Relaxed structures: Al0.9375Ga0.0625As/In0.1875Ga0.8125As on GaAs(110)

Each layer is strained to the substrate's lattice, and an alloy is one quasirandom cell.

A superlattice of the two layers (Al30As64Ga28In6), relaxed in r2SCAN:
128
Lattice="7.9917 0 0 0 11.302 0 0 0 32.4154" pbc="T T T"
Al 0 0.01 0.986
Al 3.996 0.012 0.964
As 1.999 4.249 0.973
As 5.992 4.249 0.972
Al 0 5.658 0.982
Al 3.996 5.66 0.989
As 1.997 9.9 0.969
As 5.994 9.901 0.97
As -0.001 1.421 2.986
As 3.996 1.417 2.976
Al 1.999 2.834 2.976
Al 5.993 2.834 2.975
As 0 7.073 2.981
As 3.995 7.074 2.985
Al 1.998 8.489 2.975
Al 5.993 8.487 2.977
Al 0 0.01 4.986
Al 3.995 0.011 4.986
As 1.998 4.246 4.984
As 5.993 4.244 4.983
Al 3.997 5.662 4.984
Al 7.99 5.662 4.984
As 1.998 9.898 4.982
As 5.993 9.9 4.981
As 0 1.422 6.983
As 3.995 1.418 6.994
Al 1.998 2.835 6.991
Al 5.993 2.835 6.99
As 0.003 7.072 6.987
As 3.992 7.072 6.983
Al 1.998 8.493 6.99
Ga 5.993 8.49 6.992
Al 0.001 0.011 8.981
Al 3.994 0.012 9.003
As 1.998 4.246 8.996
As 5.993 4.244 8.997
Al 3.997 5.66 8.98
Al 7.99 5.659 8.988
As 1.997 9.896 8.999
As 5.994 9.9 9.003
As -0.001 1.428 10.974
As 3.996 1.427 11.012
Al 1.997 2.842 11.011
Al 5.994 2.841 11.011
As 0 7.058 10.994
As 3.995 7.068 10.976
Al 1.996 8.479 11.002
Al 5.995 8.475 11.002
Al 0.001 0.003 12.96
Al 3.995 0.003 13.011
As 2.005 4.241 13.034
As 5.987 4.239 13.033
Al 3.998 5.653 12.969
Al 7.99 5.654 13.004
As 1.998 9.903 12.999
As 5.993 9.906 12.994
As 0.001 1.445 14.911
As 0.003 7.135 14.948
As 3.992 7.104 14.919
Al 2.018 2.788 15.021
Al 5.975 2.787 15.021
Al 2.014 8.51 15.013
Ga 5.977 8.506 15.01
As 3.996 1.352 15.054
In 0.004 0.012 17.084
As 1.997 4.04 17.105
As 5.995 4.04 17.105
In -0.001 5.66 17.091
In 3.997 5.658 17.083
As 2.086 9.783 17.109
As 5.911 9.788 17.106
Ga 3.997 11.284 17.115
As 0.001 1.449 19.247
As 3.997 1.369 19.166
Ga 2.017 2.803 19.204
Ga 5.977 2.802 19.205
As 0 7.123 19.237
As 3.996 7.102 19.244
Ga 2.01 8.503 19.203
Ga 5.981 8.502 19.198
Ga 0 0.007 21.192
Ga 3.996 0.005 21.195
As 2.012 4.245 21.198
As 5.981 4.245 21.198
Ga 0 5.657 21.194
Ga 3.996 5.658 21.193
As 1.998 9.92 21.197
As 5.994 9.92 21.194
As 0 1.448 23.139
As 3.996 7.102 23.143
As 3.996 1.366 23.226
Ga 2.016 2.8 23.192
Ga 5.976 2.8 23.192
As 0 7.123 23.151
Ga 2.011 8.502 23.193
Ga 5.981 8.503 23.191
In 0 0.011 25.303
As 1.997 4.045 25.287
As 5.995 4.045 25.287
In 0 5.661 25.298
In 3.996 5.659 25.306
As 2.083 9.787 25.286
As 5.909 9.787 25.285
Ga 3.996 11.283 25.281
As 3.996 1.357 27.338
Ga 2.017 2.794 27.377
Ga 5.975 2.794 27.377
As 0 7.136 27.437
Ga 2.012 8.511 27.384
Ga 5.979 8.511 27.384
As 0 1.443 27.472
As 3.996 7.108 27.466
Ga 0 0.015 29.432
Ga 3.996 0.012 29.379
As 2.005 4.251 29.358
As 5.986 4.251 29.357
Ga 0 5.664 29.388
Ga 3.996 5.665 29.421
As 1.997 9.915 29.387
As 5.994 9.915 29.387
As 0 1.434 31.415
As 3.996 1.432 31.376
Ga 1.998 2.847 31.37
Ga 5.994 2.846 31.37
As 0 7.064 31.395
As 3.996 7.074 31.412
Ga 1.996 8.484 31.376
Ga 5.995 8.484 31.376
